Relaxed crystal structures

NaOsO3 (R-3), no spin, relaxed in r2SCAN:
{"group": "R-3", "cell": {"a": 5.335, "c": 15.192}, "sites": [["Na", "6c", 0, 0, 0.1366], ["Os", "6c", 0, 0, 0.3364], ["O", "18f", 0.0069, 0.3899, 0.9322]]}

LiOsO3 (C2/m), relaxed in r2SCAN:
{"group": "C2/m", "cell": {"a": 5.316, "b": 8.906, "c": 5.249, "beta": 114.95}, "sites": [["Li", "4i", 0.1537, 0, 0.3543], ["Os", "4g", 0, 0.3316, 0], ["O", "4i", 0.2723, 0, 0.7642], ["O", "8j", 0.2298, 0.321, 0.793]]}

AgOsO3 (C2/m), relaxed in r2SCAN:
{"group": "C2/m", "cell": {"a": 5.369, "b": 9.116, "c": 6.11, "beta": 115.03}, "sites": [["Ag", "4i", 0.2088, 0, 0.4023], ["Os", "4g", 0, 0.3311, 0], ["O", "4i", 0.29, 0, 0.804], ["O", "8j", 0.2205, 0.3121, 0.8154]]}
